Relaxed structures: amorphous SiO2/HfO2 with an oxide layer of 75% C and 25% Ge

Each slab has the added oxide between SiO2 below and HfO2 above. Learned potentials melted, quenched and relaxed it. DFT then relaxed only its middle, for up to 12 steps.

A slab (C6Ge2Hf24O112Si24), relaxed in r2SCAN:
168
Lattice="10.5 0 0 0 10.5 0 0 0 30" pbc="T T F"
O 9.397 2.346 5.215
O 0.727 4.237 5.248
O 8.346 4.826 5.222
Si 9.644 3.925 5.617
O 1.41 1.772 5.684
O 10.32 10.194 5.706
O 6.551 6.678 5.828
O 3.377 3.662 5.892
Si 10.37 1.303 6.001
Si 1.814 3.294 6.095
O 2.364 9.515 6.21
Si 7.235 5.285 6.338
O 4.699 8.564 6.434
O 6.019 4.172 6.483
Si 0.819 9.331 6.66
O 4.219 6.012 6.753
Si 5.361 7.169 6.82
Si 4.443 4.417 6.876
O 0.429 7.787 6.989
O 9.6 4.135 7.204
Si 3.451 9.07 7.338
O 9.992 1.498 7.582
O 1.483 3.366 7.693
O 7.773 5.666 7.848
O 2.749 7.837 8.175
O 0.869 9.965 8.161
Si 0.24 4.218 8.322
Si 1.226 7.245 8.337
O 5.928 7.349 8.348
O 4.053 10.207 8.341
O 4.112 3.984 8.401
O 0.948 5.666 8.434
Si 10.428 0.563 8.836
Si 7.186 6.652 9.073
O 9.265 10.151 9.489
O 9.945 3.695 9.621
O 8.238 7.781 9.56
Si 4.628 0.314 9.725
O 6.242 0.486 9.813
O 4.099 1.814 9.844
Si 3.814 3.378 9.821
O 0.819 7.747 9.803
O 0.71 1.353 9.986
O 7.205 3.676 10.124
O 2.283 3.455 10.289
O 6.627 6.041 10.493
Si 8.748 8.996 10.518
Si 8.714 3.388 10.652
O 4.663 4.281 10.824
O 8.548 1.787 10.949
Si 1.436 2.312 11.049
O 3.973 9.964 10.962
Si 7.215 0.803 11.108
Si 6.221 4.577 11.072
Si 0.703 7.707 11.405
O 7.7 9.797 11.466
O 9.774 8.42 11.63
O 9.017 4.478 11.845
O 0.667 6.153 11.944
O 2.246 1.19 11.962
O 0.614 3.242 12.048
O 1.841 8.765 11.99
Si 2.809 10.064 12.078
O 6.316 1.461 12.26
Si 0.016 4.723 12.479
O 6.351 4.098 12.624
Si 5.966 2.652 13.322
O 5.376 8.284 13.271
O 4.319 2.479 13.476
C 6.425 7.831 13.478
O 7.473 7.356 13.629
O 3.26 10.412 13.613
Si 3.088 1.529 13.868
O 0.179 4.692 14.072
O 10.345 9.789 14.246
O 1.8 2.299 14.331
C 9.221 10.065 14.382
O 8.097 10.337 14.511
O 6.671 2.487 14.718
O 3.786 5.924 14.906
O 9.69 2.216 15.126
Ge 0.523 3.284 15.088
O 3.587 1.195 15.733
O 1.791 7.803 15.696
C 4.231 5.348 15.801
Hf 8.043 2.263 16.243
C 1.627 8.807 16.232
O 6.289 8.247 16.274
C 4.543 1.427 16.376
O 1.233 3.93 16.517
O 4.703 4.703 16.66
O 1.432 9.848 16.746
O 5.469 1.748 16.96
O 8.355 3.922 17.079
C 5.817 8.822 17.224
O 4.714 9.533 17.261
O 8.381 0.741 17.419
Ge 1.113 3.576 18.243
O 0.485 1.887 18.547
O 6.43 8.823 18.465
O 9.181 6.616 18.605
O 3.397 6.345 18.684
O 3.077 0.985 18.821
O 6.3 3.567 18.772
O 2.79 3.671 18.752
Hf 8.145 4.889 18.863
O 6.368 6.065 18.872
O 10.228 4.222 19.082
Hf 4.68 4.868 19.146
Hf 8.084 10.193 19.124
Hf 1.23 10.478 19.053
O 6.293 0.736 19.211
O 10.075 9.336 19.189
Hf 4.547 10.107 19.335
O 2.565 9.041 19.378
Hf 2.988 7.309 20.323
Hf 9.715 7.445 20.25
Hf 6.443 2.358 20.375
O 8.211 3.479 20.433
Hf 6.444 7.375 20.398
Hf 2.944 2.322 20.465
Hf 10.049 2.559 20.502
O 7.977 8.674 20.511
O 4.629 3.418 20.622
O 4.772 8.559 20.559
O 8.423 0.966 20.658
O 1.097 6.715 20.71
O 1.138 0.763 20.846
O 4.533 0.88 20.944
O 1.285 3.348 20.925
O 4.689 6.029 20.887
O 8.157 6.12 20.89
O 2.921 2.031 22.524
O 6.421 2.033 22.525
O 9.915 2.035 22.527
O 2.92 7.283 22.536
O 6.422 7.285 22.538
O 9.913 7.287 22.539
O 2.923 4.758 22.728
O 6.424 4.758 22.73
O 9.923 4.76 22.732
O 2.922 10.005 22.722
O 6.423 10.005 22.725
O 9.922 10.007 22.725
Hf 1.172 0.621 23.008
Hf 4.674 0.62 23.008
Hf 8.172 0.623 23.01
Hf 1.173 5.873 23.022
Hf 4.675 5.872 23.021
Hf 8.172 5.876 23.025
Hf 2.923 3.283 24.11
Hf 6.424 3.282 24.113
Hf 9.923 3.284 24.114
Hf 2.922 8.538 24.117
Hf 6.423 8.538 24.119
Hf 9.921 8.54 24.12
O 1.172 1.99 24.478
O 4.672 1.989 24.48
O 8.171 1.99 24.485
O 1.176 4.43 24.544
O 4.673 4.429 24.543
O 8.174 4.431 24.546
O 1.17 7.244 24.492
O 4.671 7.243 24.493
O 8.17 7.244 24.5
O 1.174 9.685 24.539
O 4.671 9.685 24.539
O 8.173 9.687 24.542

A slab (C6Ge2Hf24O112Si24), relaxed in r2SCAN:
168
Lattice="10.5 0 0 0 10.5 0 0 0 30" pbc="T T F"
O 9.19 0.723 5.212
O 6.332 1.3 5.191
O 3.861 0.31 5.354
O 1.359 10.039 5.438
O 3.289 8.157 5.618
O 3.444 5.372 5.771
Si 7.74 1.018 5.965
Si 4.929 1.329 6.045
Si 2.856 9.693 6
Si 10.483 0.13 6.083
O 4.402 2.863 6.125
Si 3.821 6.833 6.397
O 5.456 6.79 6.414
Si 3.469 4.04 6.72
O 7.414 4.981 6.684
O 7.447 10.14 6.747
O 1.947 3.514 6.77
O 8.003 7.577 6.78
O 9.841 3.925 6.918
O 0.426 1.409 6.953
O 7.867 2.301 6.952
O 9.927 9.384 6.956
Si 6.879 6.454 7.109
Si 0.567 2.962 7.344
Si 8.284 3.799 7.38
Si 8.409 9.022 7.385
O 5.157 0.792 7.578
O 3.045 9.826 7.631
O 3.082 6.84 7.875
O 3.98 4.497 8.225
O 5.314 8.679 8.398
Si 4.472 10.071 8.404
O 6.716 6.516 8.728
O 0.556 2.949 8.962
O 8.104 3.951 8.972
O 8.279 9.181 8.977
Si 3.385 5.887 9.112
Si 5.83 7.549 9.556
O 1.944 5.992 9.929
O 4.347 10.467 9.938
O 4.529 6.651 10.029
O 2.44 1.79 10.068
O 9.907 7.392 10.219
Si 0.939 2.302 10.398
Si 8.561 8.394 10.366
Si 7.854 3.673 10.521
O 6.968 7.951 10.697
O 7.489 2.075 10.846
Si 0.899 6.925 10.84
Si 3.622 1.061 10.86
O 10.438 1.161 11.044
O 9.121 4.329 11.231
O 6.478 4.136 11.341
O 1.76 8.229 11.344
O 4.721 2.104 11.384
O 1.046 3.453 11.536
O 9.001 9.447 11.484
Si 6.204 2.563 11.783
O 2.929 0.23 12.025
Si 10.434 4.459 12.147
O 0.513 5.968 12.095
Si 9.869 0.102 12.191
Si 2.125 9.39 12.439
O 0.694 9.98 12.915
O 8.815 0.719 13.29
O 6.449 2.143 13.337
O 3.28 8.804 13.457
O 5.968 9.937 13.463
O 10.009 4.053 13.628
O 8.062 6.627 13.902
Ge 7.19 0.666 13.957
Si 4.671 9.25 14.194
O 4.46 4.125 14.33
O 9.657 8.834 14.845
C 7.813 6.909 14.991
O 5.121 7.993 15.062
O 4.197 0.015 15.212
C 5.034 3.561 15.16
Si 9.911 3.605 15.156
O 0.609 2.61 15.539
O 8.509 2.804 15.48
O 7.205 0.548 15.739
C 10.11 9.243 15.896
O 5.593 3.006 16.019
O 0.577 10.182 15.967
O 9.862 4.893 16.116
O 7.496 7.128 16.098
O 2.95 6.588 16.168
C 3.539 10.479 16.326
C 2.726 5.473 16.456
O 2.997 1.054 16.695
O 2.554 4.364 16.7
Ge 8.102 1.685 16.763
Hf 5.063 7.424 16.94
Hf 0.951 1.375 17.03
O 3.481 9.387 17.007
O 9.683 8.805 17.057
O 5.471 5.549 17.186
O 9.462 0.947 17.64
O 6.117 8.864 17.864
Hf 9.913 4.914 18.081
O 7.571 2.622 18.186
O 0.739 6.217 18.282
O 0.56 3.132 18.37
Hf 6.179 4.19 18.438
C 7.014 9.313 18.639
O 1.317 0.232 18.726
O 3.938 7.444 18.658
O 4.655 3.007 18.75
O 8.046 5.453 18.75
O 7.024 0.051 18.931
Hf 10.027 9.644 18.883
O 7.937 8.506 19.062
Hf 2.818 9.183 19.114
O 0.967 8.423 19.328
O 4.076 10.479 19.762
O 5.879 5.229 20.108
Hf 8.072 1.41 20.346
Hf 4.394 1.802 20.283
Hf 0.915 3.373 20.317
O 10.272 4.968 20.261
Hf 0.94 6.65 20.293
Hf 7.725 6.722 20.347
O 2.52 5.247 20.362
Hf 4.224 6.367 20.432
O 9.229 10.397 20.487
O 9.617 2.561 20.823
O 9.546 7.487 20.832
O 6.268 2.299 20.85
O 2.654 2.541 20.871
O 6.046 7.659 20.859
O 2.777 7.882 20.86
O 0.888 1.258 22.5
O 4.385 1.259 22.502
O 7.887 1.258 22.501
O 0.888 6.509 22.504
O 4.386 6.508 22.505
O 7.884 6.51 22.505
O 0.885 3.78 22.693
O 4.386 3.781 22.698
O 7.886 3.781 22.696
O 0.886 9.03 22.695
O 4.389 9.033 22.694
O 7.885 9.03 22.699
Hf 2.635 2.662 22.986
Hf 6.136 2.663 22.986
Hf 9.636 2.662 22.985
Hf 2.637 7.913 22.988
Hf 6.135 7.911 22.991
Hf 9.636 7.912 22.99
Hf 0.886 5.246 24.083
Hf 4.385 5.247 24.087
Hf 7.886 5.246 24.084
Hf 0.887 10.497 24.082
Hf 4.388 10.497 24.083
Hf 7.887 10.496 24.084
O 2.635 1.286 24.458
O 6.137 1.281 24.453
O 9.636 1.282 24.454
O 2.633 4.095 24.512
O 6.137 4.091 24.515
O 9.636 4.093 24.513
O 2.636 6.537 24.461
O 6.133 6.532 24.461
O 9.636 6.533 24.459
O 2.637 9.347 24.511
O 6.135 9.341 24.52
O 9.637 9.343 24.516

A slab (C6Ge2Hf24O112Si24), relaxed in r2SCAN:
168
Lattice="10.5 0 0 0 10.5 0 0 0 30" pbc="T T F"
O 3.067 4.83 5.247
O 4.667 7.1 5.315
O 5.625 4.54 5.367
O 2.52 8.545 5.442
O 5.421 1.825 5.627
O 1.335 2.779 5.656
O 0.708 10.421 5.699
Si 4.436 5.567 5.761
O 0.04 7.7 5.776
O 4.965 9.688 5.759
O 9.241 5.176 5.887
O 3.071 0.876 6.148
O 7.597 3.036 6.126
Si 4.02 8.399 6.051
Si 5.995 3.208 6.231
Si 1.106 8.886 6.159
Si 1.522 1.25 6.262
Si 2.011 4.146 6.288
Si 4.64 0.647 6.393
Si 10.241 6.297 6.554
O 1.077 5.396 6.742
Si 8.636 4.002 6.856
O 4.352 5.691 7.381
O 9.753 3.099 7.597
O 2.792 3.655 7.642
O 3.855 8.33 7.681
O 1.115 1.322 7.807
O 5.402 3.393 7.756
O 1.316 8.785 7.786
O 5.012 0.699 7.977
O 7.817 4.798 8.012
O 9.558 6.74 7.974
Si 4.153 4.334 8.24
Si 10.461 2.067 8.615
Si 2.661 8.774 8.703
Si 8.626 5.834 8.942
O 2.838 10.289 9.209
Si 4.234 0.576 9.394
O 9.549 0.961 9.461
O 0.621 2.994 9.78
O 4.262 4.755 9.778
O 7.514 6.636 9.766
O 2.603 7.724 9.899
O 9.734 5.303 9.989
O 3.865 2.006 10.08
O 4.996 10.168 10.516
Si 9.274 0.76 11.065
Si 4.531 5.073 11.344
O 7.749 0.249 11.355
Si 0.484 3.068 11.395
Si 7.299 6.634 11.37
Si 10.191 5.858 11.451
O 0.85 7.004 11.529
Si 2.476 7.436 11.506
Si 3.459 2.305 11.648
O 6.038 5.635 11.672
O 6.979 8.157 11.713
O 9.669 2.175 11.769
O 3.433 6.159 11.821
O 1.892 2.519 11.942
O 10.196 10.171 11.913
Si 4.362 9.995 12.026
O 4.293 3.636 12.095
O 0.303 4.512 12.106
O 8.736 6.283 12.102
O 3.236 8.816 12.104
Si 7.172 9.598 12.382
O 3.767 0.939 12.461
O 5.687 9.871 12.979
Si 9.875 9.797 13.471
O 8.277 9.513 13.58
O 2.074 7.29 13.807
O 0.09 8.363 13.87
C 1.102 7.696 14.405
O 10.35 0.44 14.511
O 6.849 6.776 14.656
O 9.584 3.437 15.004
O 2.904 4.431 15.072
O 3.56 1.506 15.256
C 6.564 7.69 15.32
O 5.893 3.78 15.552
O 0.98 7.398 15.666
C 2.201 4.698 15.945
C 4.304 1.069 16.007
C 9.053 3.68 16.003
O 6.257 8.587 15.983
C 5.505 4.681 16.15
Ge 10.246 0.338 16.273
O 9.499 9.238 16.456
O 5.08 5.595 16.744
O 5.083 0.623 16.757
O 1.487 4.955 16.836
O 1.319 0.61 16.946
Ge 10.174 7.716 16.871
O 8.511 3.938 17
O 8.922 6.564 17.042
O 9.056 1.273 17.116
O 0.554 7.648 18.392
O 3.444 1.837 18.744
O 6.721 1.843 18.801
O 6.707 4.583 18.833
O 3.383 7.096 18.809
O 6.689 7.07 18.788
O 3.423 9.82 18.817
O 6.8 9.831 18.819
Hf 1.79 0.552 18.894
Hf 8.406 0.617 18.92
O 3.325 4.62 18.879
Hf 8.358 5.832 18.855
O 10.334 4.963 18.98
O 10.324 10.231 19.007
Hf 5.095 0.652 19.183
Hf 5.044 5.928 19.236
Hf 1.691 5.957 19.179
O 1.324 2.225 20.01
O 8.782 7.397 20.108
O 8.786 2.191 20.154
Hf 3.301 3.211 20.282
Hf 6.815 3.229 20.307
Hf 3.36 8.485 20.345
Hf 6.879 8.47 20.294
Hf 10.397 8.671 20.304
Hf 10.297 3.523 20.39
O 5.054 2.1 20.645
O 1.558 7.344 20.632
O 5.089 7.351 20.679
O 1.672 9.909 20.749
O 1.631 4.639 20.825
O 5.064 4.611 20.803
O 8.484 4.657 20.779
O 5.103 9.874 20.795
O 8.541 9.858 20.783
O 3.333 3.48 22.456
O 6.833 3.481 22.454
O 10.336 3.482 22.454
O 3.333 8.73 22.454
O 6.834 8.731 22.451
O 10.335 8.732 22.453
O 3.335 0.758 22.648
O 6.834 0.758 22.647
O 10.336 0.759 22.647
O 6.836 6.008 22.647
O 10.335 6.009 22.648
O 3.335 6.007 22.651
Hf 1.584 4.894 22.94
Hf 5.084 4.894 22.939
Hf 8.585 4.895 22.938
Hf 1.584 10.145 22.938
Hf 5.084 10.145 22.937
Hf 8.585 10.146 22.936
Hf 3.335 2.23 24.038
Hf 6.835 2.23 24.038
Hf 10.336 2.23 24.037
Hf 3.336 7.481 24.038
Hf 6.835 7.481 24.035
Hf 10.335 7.482 24.038
O 1.582 3.525 24.414
O 5.084 3.526 24.413
O 8.584 3.524 24.411
O 1.583 8.776 24.411
O 5.085 8.776 24.41
O 8.583 8.775 24.408
O 1.586 1.083 24.462
O 5.085 1.085 24.462
O 8.584 1.083 24.461
O 1.585 6.334 24.463
O 5.086 6.336 24.461
O 8.585 6.334 24.462

A slab (C6Ge2Hf24O112Si24), relaxed in r2SCAN:
168
Lattice="10.5 0 0 0 10.5 0 0 0 30" pbc="T T F"
O 4.816 9.271 5.24
O 5.303 1.534 5.366
O 2.946 6.941 5.463
O 7.318 10.379 5.451
O 1.127 8.597 5.554
O 5.71 4.229 5.667
Si 5.718 0.02 5.813
O 1.994 0.681 5.883
O 5.503 6.865 5.948
O 0.053 6.23 6.03
Si 4.252 7.87 5.955
Si 1.434 7.113 6.148
Si 5.011 2.874 6.248
O 3.381 3.003 6.214
O 7.854 5.862 6.165
O 9.991 10.393 6.157
O 0.699 2.908 6.323
O 8.59 2.023 6.44
Si 1.025 9.971 6.382
Si 8.499 0.38 6.463
Si 6.28 5.552 6.454
Si 2.096 2.129 6.639
Si 9.253 5.872 6.998
Si 9.8 2.844 7.17
O 5.594 0.103 7.436
O 3.852 8.416 7.422
O 9.397 4.352 7.536
O 5.571 2.79 7.792
O 1.685 7.072 7.768
O 1.512 9.627 7.912
O 8.112 10.235 7.906
O 6.005 5.307 8.055
O 2.183 1.842 8.243
O 9.069 6.907 8.261
Si 2.499 8.381 8.304
O 10.091 1.973 8.507
Si 6.66 10.375 8.618
Si 5.738 3.947 8.931
O 6.646 8.628 8.86
Si 0.996 1.858 9.325
Si 7.976 7.762 9.307
O 4.41 3.89 9.817
O 7.058 4.048 9.91
O 2.798 8.282 9.879
O 6.951 0.507 10.056
O 8.844 8.895 10.11
O 0.928 0.541 10.245
O 1.249 3.148 10.253
O 7.205 6.818 10.588
Si 8.083 10.119 10.932
O 3.309 5.92 10.996
Si 7.163 5.139 11.137
Si 3.288 7.516 11.232
Si 4.132 4.566 11.275
O 4.84 7.923 11.482
O 9.142 0.646 11.562
Si 0.279 0.518 11.734
O 5.66 4.938 11.828
Si 1.512 3.251 11.851
O 8.582 4.966 11.867
O 7.155 9.303 11.969
O 4.145 0.416 12.089
O 3.125 3.553 12.081
Si 6.31 7.942 12.094
O 0.673 4.514 12.34
O 0.463 9.567 12.35
O 0.964 1.818 12.475
O 2.312 7.829 12.473
O 10.287 6.93 12.713
Si 9.874 5.339 12.853
O 7.128 6.781 13.09
Si 0.821 8.158 13.075
C 3.906 0.323 13.213
O 6.753 1.906 13.736
O 5.761 8.273 13.848
C 6.47 7.285 14.211
O 3.651 0.22 14.326
O 9.535 4.803 14.308
O 4.099 5.235 14.305
O 0.785 8.505 14.626
C 7.364 1.738 14.721
C 4.236 4.197 14.838
O 4.392 3.154 15.328
O 6.628 6.777 15.307
O 0.949 1.337 15.57
O 7.978 1.54 15.685
O 3.351 7.424 15.698
Ge 9.926 4.925 16.049
O 9.859 6.733 16.127
Ge 0.132 8.333 16.261
C 3.84 8.334 16.253
C 1.584 1.76 16.434
O 0.917 4.279 16.555
O 9.07 8.918 16.819
O 4.393 9.264 16.768
O 8.408 4.794 16.856
Hf 7.847 7.082 17.03
O 2.276 2.11 17.313
O 1.424 8.73 17.286
O 6.799 8.583 17.691
O 2.938 5.215 18.639
O 7.255 6.113 18.624
O 9.996 3.001 18.696
Hf 1.259 4.172 18.672
O 10.228 0.283 18.755
O 6.689 0.465 18.777
O 6.805 3.226 18.817
O 10.277 5.575 18.773
Hf 8.374 9.723 18.946
O 3.207 10.299 18.989
Hf 8.399 4.242 19.056
Hf 5.261 9.49 19.096
Hf 1.292 9.462 19.207
O 9.783 8.333 19.495
O 4.672 7.626 19.572
O 1.662 2.594 19.977
O 1.723 7.752 20.144
O 6.993 8.643 20.143
Hf 3.245 6.287 20.229
Hf 10.155 1.675 20.294
Hf 6.644 1.882 20.276
O 4.751 2.549 20.348
Hf 3.249 1.369 20.399
Hf 6.522 6.741 20.388
Hf 10.38 6.678 20.404
O 8.528 0.297 20.714
O 8.488 2.877 20.694
O 4.985 0.011 20.831
O 1.413 5.28 20.813
O 8.441 5.68 20.783
O 1.346 0.178 20.863
O 4.996 5.468 20.888
O 3.202 1.363 22.477
O 6.698 1.36 22.479
O 10.202 1.359 22.483
O 3.204 6.613 22.485
O 6.7 6.609 22.488
O 10.199 6.609 22.487
O 3.197 4.086 22.68
O 6.698 4.085 22.679
O 10.203 4.082 22.678
O 3.198 9.338 22.682
O 6.701 9.332 22.677
O 10.199 9.333 22.674
Hf 1.449 5.198 22.972
Hf 4.948 5.2 22.972
Hf 8.451 5.199 22.97
Hf 1.448 10.449 22.964
Hf 4.951 10.447 22.965
Hf 8.449 10.448 22.964
Hf 3.199 2.61 24.064
Hf 6.698 2.612 24.062
Hf 10.2 2.613 24.065
Hf 3.199 7.863 24.069
Hf 6.7 7.861 24.069
Hf 10.2 7.865 24.067
O 1.457 1.317 24.437
O 4.951 1.317 24.437
O 8.443 1.32 24.434
O 1.456 6.57 24.441
O 4.95 6.566 24.447
O 8.451 6.569 24.443
O 1.448 3.757 24.497
O 4.945 3.757 24.493
O 8.451 3.759 24.49
O 1.445 9.01 24.491
O 4.951 9.007 24.491
O 8.45 9.011 24.491

A slab (C6Ge2Hf24O112Si24), relaxed in r2SCAN:
168
Lattice="10.5 0 0 0 10.5 0 0 0 30" pbc="T T F"
O 3.835 1.949 5.253
O 5.42 7.312 5.251
O 4.566 9.791 5.335
O 7.179 9.641 5.413
O 4.214 4.76 5.5
O 2.009 0.063 5.686
O 0.617 8.298 5.743
O 9.753 10.49 5.744
O 2.869 7.014 5.79
Si 5.799 8.831 5.817
Si 3.579 0.453 5.896
O 0.619 5.64 5.879
Si 4.319 6.324 5.995
O 7.817 1.751 6.102
Si 3.627 3.347 6.098
Si 8.202 0.136 6.225
Si 0.658 9.84 6.241
O 2.006 3.444 6.276
Si 1.352 7.005 6.339
O 9.778 3.491 6.386
Si 0.667 4.243 6.709
Si 8.435 2.931 7.087
O 5.976 8.555 7.41
O 3.978 0.544 7.474
O 4.425 3.103 7.494
O 7.401 4.099 7.609
O 4.625 6.351 7.597
O 0.725 9.852 7.85
O 8.092 10.269 7.819
O 1.272 7.04 7.972
Si 4.677 1.736 8.332
O 0.771 4.534 8.307
Si 5.634 7.336 8.424
O 8.822 2.155 8.453
O 6.238 1.427 8.656
Si 7.788 0.97 8.868
O 6.863 6.361 8.873
Si 7.029 4.747 9.081
Si 1.149 5.889 9.113
Si 1.143 9.697 9.379
O 2.522 8.872 9.634
O 3.873 1.824 9.708
O 5.028 8.061 9.727
O 5.676 4.179 9.832
O 2.552 5.771 9.912
O 1.453 0.666 9.973
O 8.207 4.368 10.145
O 0.008 6.21 10.217
O 10.385 9.108 10.253
O 8.111 0.713 10.406
Si 3.824 8.71 10.592
Si 4.045 1.318 11.22
O 4.294 10.178 11.209
Si 5.337 4.006 11.436
Si 2.923 6.01 11.484
Si 1.324 0.903 11.574
Si 8.938 1.194 11.721
O 10.469 1.761 11.702
O 3.457 7.548 11.69
O 5.125 2.404 11.819
Si 8.167 4.141 11.768
O 4.043 4.894 11.847
Si 10.48 6.167 11.846
Si 10.245 9.174 11.894
O 2.684 1.598 12.073
O 8.226 2.565 12.234
O 6.654 4.549 12.235
O 9.374 5.075 12.346
O 1.514 5.813 12.309
O 1.129 9.955 12.323
O 10.09 7.654 12.42
O 9.07 10.201 12.424
O 6.498 0.656 13.855
C 5.898 1.491 14.363
O 5.852 8.074 14.388
C 4.899 8.737 14.419
O 3.97 9.437 14.398
O 3.382 6.161 14.617
O 5.244 2.325 14.866
C 2.319 6.07 15.089
O 1.65 1.988 15.466
O 1.246 5.987 15.534
O 0.081 9.434 15.454
C 2.446 1.455 16.105
O 6.127 5.371 16.127
C 9.828 8.802 16.055
O 7.511 2.307 16.276
O 9.062 8.124 16.626
O 3.268 0.884 16.714
C 8.634 2.237 16.895
Hf 5.783 3.511 16.895
O 4.439 7.795 16.992
O 9.28 3.34 17.14
O 3.918 4.02 17.095
Ge 5.673 6.617 17.221
O 9.115 1.108 17.276
O 7.021 6.951 18.381
O 5.221 2.151 18.45
O 6.725 4.275 18.468
O 4.731 6.035 18.715
O 2.189 6.085 18.779
O 9.668 6.119 18.788
O 2.311 9.604 18.768
O 4.793 9.65 18.835
O 9.958 9.603 18.819
O 7.548 9.767 18.799
O 2.449 2.544 18.878
Hf 8.743 4.306 18.892
Hf 3.427 4.426 18.987
Hf 3.615 7.948 18.987
Hf 3.702 0.815 19.133
Hf 8.776 7.958 19.087
Ge 8.789 0.608 19.189
O 8.119 2.32 19.231
O 10.321 1.026 20.148
O 10.356 4.087 20.095
Hf 6.304 2.604 20.206
Hf 6.154 6.012 20.254
Hf 0.835 6.065 20.252
Hf 0.965 9.56 20.25
Hf 6.178 9.6 20.323
Hf 1.115 2.55 20.381
O 4.972 4.223 20.417
O 5.038 7.771 20.472
O 10.303 7.827 20.501
O 5.081 0.919 20.62
O 7.64 4.499 20.73
O 2.298 7.836 20.701
O 7.588 7.798 20.729
O 7.647 0.642 20.809
O 2.343 0.772 20.768
O 2.251 4.367 20.777
O 1.177 2.563 22.413
O 6.422 2.579 22.412
O 1.181 6.066 22.415
O 6.426 6.069 22.412
O 1.174 9.572 22.408
O 6.424 9.566 22.405
O 3.701 2.573 22.612
O 8.951 2.572 22.607
O 3.704 6.07 22.608
O 8.956 6.067 22.602
O 3.701 9.571 22.6
O 8.948 9.568 22.611
Hf 2.586 0.82 22.894
Hf 7.838 0.821 22.894
Hf 2.588 4.321 22.899
Hf 7.835 4.321 22.897
Hf 2.588 7.821 22.892
Hf 7.837 7.816 22.893
Hf 5.172 2.572 23.998
Hf 10.422 2.568 23.995
Hf 5.173 6.071 23.997
Hf 10.421 6.066 23.995
Hf 5.172 9.57 23.988
Hf 10.424 9.567 23.993
O 1.215 0.816 24.367
O 4.025 0.819 24.419
O 6.464 0.822 24.36
O 9.275 0.821 24.421
O 1.215 4.316 24.369
O 4.024 4.324 24.429
O 6.466 4.323 24.372
O 9.274 4.321 24.423
O 1.215 7.823 24.361
O 4.025 7.824 24.419
O 6.466 7.821 24.364
O 9.275 7.813 24.421
